Relaxed structures: P63/mmc Tm(0001) on F-43m InP(110)

12 cells of Tm(0001) on 5 of InP(110), with [1-210] along [1-11]; the film is strained by −2.2% and −4.2% in the plane and +2.9% along its normal. The learned potential PET-MAD placed the film on the substrate, for up to three pairs of terminations. DFT then relaxed up to 6 Å on each side of the interface, with the rest of the substrate held and the rest of the film rigid, and the same atoms of each slab alone.

The interface (In55P55Tm60), relaxed in r2SCAN+rVV10:
170
Lattice="-8.3241 5.886 0 -4.162 -11.772 0 0 0 50.4" pbc="T T F"
P -6.245 -7.537 7.618
P -10.407 -1.651 7.618
P -6.245 -1.651 7.618
P -2.083 -1.651 7.618
P -6.245 4.235 7.618
In -8.327 -6.304 8.279
In -4.165 -6.304 8.279
In -8.327 -0.418 8.279
In -4.165 -0.418 8.279
In -8.327 5.468 8.279
In -6.24 -8.842 9.838
In -10.403 -2.956 9.838
In -6.24 -2.956 9.838
In -2.079 -2.956 9.838
In -6.24 2.93 9.838
P -4.16 -10.306 9.938
P -8.322 -4.42 9.938
P -4.16 -4.42 9.938
P -8.322 1.466 9.938
P -4.16 1.466 9.938
P -6.242 -7.389 11.972
In -8.322 -5.907 12.032
In -4.16 -5.907 12.032
P -10.404 -1.503 11.972
P -6.242 -1.503 11.972
P -2.08 -1.503 11.972
In -8.322 -0.021 12.032
In -4.16 -0.021 12.032
P -6.242 4.383 11.972
In -8.322 5.865 12.032
P -4.162 -10.3 14.078
In -6.243 -8.829 14.078
P -8.324 -4.414 14.078
P -4.162 -4.415 14.078
In -10.405 -2.943 14.078
In -6.243 -2.943 14.078
In -2.081 -2.943 14.078
P -8.324 1.471 14.078
P -4.162 1.471 14.078
In -6.243 2.943 14.078
P -6.243 -7.357 16.159
In -8.324 -5.886 16.159
In -4.162 -5.886 16.159
P -10.405 -1.472 16.159
P -6.243 -1.472 16.159
P -2.081 -1.472 16.159
In -8.324 0 16.159
In -4.162 0 16.159
In 0 0 16.159
P -6.243 4.414 16.159
P -4.162 -10.3 18.24
In -6.243 -8.829 18.24
P -8.324 -4.414 18.24
P -4.162 -4.415 18.24
In -10.405 -2.943 18.24
In -6.243 -2.943 18.24
In -2.081 -2.943 18.24
P -8.324 1.471 18.24
P -4.162 1.471 18.24
In -6.243 2.943 18.24
P -6.243 -7.357 20.321
In -8.324 -5.886 20.321
In -4.162 -5.886 20.321
P -10.405 -1.472 20.321
P -6.243 -1.472 20.321
P -2.081 -1.472 20.321
In -8.324 0 20.321
In -4.162 0 20.321
In 0 0 20.321
P -6.243 4.414 20.321
P -4.162 -10.3 22.402
In -6.243 -8.829 22.402
P -8.324 -4.414 22.402
P -4.162 -4.415 22.402
In -10.405 -2.943 22.402
In -6.243 -2.943 22.402
In -2.081 -2.943 22.402
P -8.324 1.471 22.402
P -4.162 1.471 22.402
In -6.243 2.943 22.402
In -8.297 -5.934 24.429
In -8.343 5.813 24.386
P -6.21 -7.36 24.484
In -4.131 -5.884 24.489
P -2.119 -1.459 24.478
P -6.219 -1.426 24.466
In -8.343 -0.033 24.472
In -4.161 0.062 24.53
P -6.237 4.406 24.484
P -10.413 -1.533 24.609
P -4.265 -10.388 26.415
P -8.237 -4.373 26.406
P -4.156 -4.33 26.506
In -2.028 -2.935 26.537
P -8.296 1.47 26.509
In -6.235 -8.775 26.604
In -6.235 -2.814 26.596
In -6.219 2.976 26.598
In -10.452 -3.138 26.68
P -4.146 1.505 26.657
In -4.25 -11.632 28.608
P -10.198 -7.148 28.635
In -7.96 -5.578 28.574
P -5.973 -7.342 28.775
In -3.789 -5.35 28.791
P -6.649 -1.45 28.759
In -8.759 0.391 28.773
P -1.857 -2.321 29.056
In -4.201 0.814 29.118
P -10.661 -3.207 29.27
Tm -4.541 -2.277 30.253
Tm -8.002 -3.157 30.41
Tm -7.445 3.114 30.381
Tm -8.207 -7.904 30.494
Tm -5.048 -9.159 30.613
Tm -10.557 -5.353 30.946
Tm -5.698 -5.646 31.103
Tm -2.003 -4.162 31.095
Tm -1.721 -0.591 31.097
Tm -10.635 -1.407 31.155
Tm -7.078 -0.115 31.19
Tm -4.209 1.152 31.901
Tm -5.786 -3.594 33.633
Tm -6.193 -7.454 33.713
Tm -8.637 -5.247 33.72
Tm -7.875 4.983 33.675
Tm -11.587 -3.374 33.782
Tm -2.731 -2.219 33.789
Tm -8.605 -1.808 33.756
Tm -8.21 1.614 33.786
Tm -3.168 -5.729 33.895
Tm -5.21 3.233 33.886
Tm -2.148 1.129 34.049
Tm -5.47 -0.387 34.114
Tm -5.34 -9.033 36.597
Tm -8.114 -7.071 36.597
Tm -4.993 -5.599 36.597
Tm -10.889 -5.109 36.597
Tm -1.871 -4.128 36.597
Tm -7.768 -3.637 36.597
Tm -4.646 -2.166 36.597
Tm -10.542 -1.675 36.597
Tm -1.525 -0.694 36.597
Tm -7.421 -0.203 36.597
Tm -4.299 1.268 36.597
Tm -7.074 3.23 36.597
Tm -3.358 -9.17 39.578
Tm -6.133 -7.208 39.578
Tm -3.011 -5.736 39.578
Tm -8.908 -5.246 39.578
Tm -5.786 -3.774 39.578
Tm -2.665 -2.303 39.578
Tm -8.561 -1.812 39.578
Tm -5.439 -0.341 39.578
Tm -2.318 1.131 39.578
Tm -8.214 1.621 39.578
Tm -5.093 3.093 39.578
Tm -7.867 5.055 39.578
Tm -5.342 -9.025 42.442
Tm -8.116 -7.063 42.442
Tm -4.995 -5.591 42.442
Tm -10.891 -5.101 42.442
Tm -1.873 -4.12 42.442
Tm -7.77 -3.629 42.442
Tm -4.648 -2.158 42.442
Tm -10.544 -1.667 42.442
Tm -1.526 -0.686 42.442
Tm -7.423 -0.196 42.442
Tm -4.301 1.276 42.442
Tm -7.076 3.238 42.442

The strained slab of P63/mmc Tm(0001) alone (Tm60), relaxed in r2SCAN+rVV10:
60
Lattice="-8.3241 5.886 0 -4.162 -11.772 0 0 0 25.6" pbc="T T F"
Tm -5.393 -8.961 7.221
Tm -8.167 -6.999 7.221
Tm -5.046 -5.527 7.221
Tm -10.942 -5.037 7.221
Tm -1.924 -4.056 7.221
Tm -7.82 -3.565 7.221
Tm -4.699 -2.094 7.221
Tm -10.595 -1.603 7.221
Tm -1.577 -0.622 7.221
Tm -7.474 -0.132 7.221
Tm -4.352 1.34 7.221
Tm -7.127 3.302 7.221
Tm -3.396 -9.084 9.993
Tm -6.17 -7.122 9.993
Tm -3.049 -5.65 9.993
Tm -8.945 -5.16 9.993
Tm -5.824 -3.688 9.993
Tm -2.702 -2.216 9.993
Tm -8.598 -1.726 9.993
Tm -5.477 -0.255 9.993
Tm -2.355 1.217 9.993
Tm -8.251 1.708 9.993
Tm -5.13 3.179 9.993
Tm -7.904 5.141 9.993
Tm -5.367 -8.934 12.802
Tm -8.141 -6.972 12.802
Tm -5.02 -5.5 12.802
Tm -10.916 -5.01 12.802
Tm -1.898 -4.029 12.802
Tm -7.795 -3.538 12.802
Tm -4.673 -2.067 12.802
Tm -10.569 -1.576 12.802
Tm -1.552 -0.595 12.802
Tm -7.448 -0.105 12.802
Tm -4.326 1.367 12.802
Tm -7.101 3.329 12.802
Tm -3.385 -9.071 15.782
Tm -6.16 -7.109 15.782
Tm -3.038 -5.637 15.782
Tm -8.935 -5.147 15.782
Tm -5.813 -3.675 15.782
Tm -2.691 -2.204 15.782
Tm -8.588 -1.713 15.782
Tm -5.466 -0.242 15.782
Tm -2.345 1.23 15.782
Tm -8.241 1.72 15.782
Tm -5.119 3.192 15.782
Tm -7.894 5.154 15.782
Tm -5.369 -8.926 18.647
Tm -8.143 -6.964 18.647
Tm -5.022 -5.492 18.647
Tm -10.918 -5.002 18.647
Tm -1.9 -4.021 18.647
Tm -7.796 -3.53 18.647
Tm -4.675 -2.059 18.647
Tm -10.571 -1.568 18.647
Tm -1.553 -0.587 18.647
Tm -7.45 -0.097 18.647
Tm -4.328 1.375 18.647
Tm -7.103 3.337 18.647
